Relaxed structures: Pa-3 RuS2(100) on P4/nmm SnO(001)

1 cell of RuS2(100) on 2 of SnO(001), with [001] along [110]; the film is strained by −4.4% and −4.4% in the plane and +1.7% along its normal. The learned potential PET-MAD placed the film on the substrate, for up to three pairs of terminations. DFT then relaxed up to 6 Å on each side of the interface, with the rest of the substrate held and the rest of the film rigid, and the same atoms of each slab alone.

The strained slab of Pa-3 RuS2(100) alone (16 Ru and 32 S atoms), relaxed in r2SCAN+rVV10:
48
Lattice="3.7972 3.7972 0 -3.7972 3.7972 0 0 0 34.56" pbc="T T F"
S 0.443 1.563 6.602
S -0.32 6.124 6.602
Ru -2.268 3.418 7.39
Ru 1.535 3.412 7.39
S -1.178 1.523 7.957
S -0.36 4.503 7.958
S 1.577 2.623 9.454
S -3.057 3.46 9.454
Ru -0.308 1.569 10.136
Ru -0.313 5.372 10.137
S -1.371 3.471 10.813
S 1.588 4.309 10.813
S 0.527 1.58 12.331
S -0.3 6.208 12.333
Ru -2.205 3.478 12.997
Ru 1.594 3.477 12.996
S -1.139 1.577 13.661
S -0.309 4.542 13.663
S 1.589 2.643 15.186
S -3.036 3.474 15.188
Ru -0.305 1.576 15.852
Ru -0.304 5.376 15.852
S -1.369 3.478 16.517
S 1.596 4.308 16.517
S 0.527 1.58 18.042
S -0.3 6.208 18.044
Ru -2.205 3.478 18.708
Ru 1.594 3.477 18.707
S -1.139 1.577 19.373
S -0.309 4.542 19.374
S 1.589 2.643 20.897
S -3.036 3.474 20.899
Ru -0.305 1.576 21.563
Ru -0.304 5.376 21.563
S -1.369 3.478 22.228
S 1.596 4.308 22.228
S 0.529 1.572 23.751
S -0.306 6.207 23.752
Ru -2.197 3.463 24.428
Ru 1.584 3.478 24.428
S -1.154 1.556 25.105
S -0.322 4.522 25.107
S 1.544 2.595 26.613
S -3.081 3.423 26.612
Ru -0.38 1.529 27.159
Ru -0.348 5.294 27.162
S -1.445 3.444 27.941
S 1.565 4.23 27.945
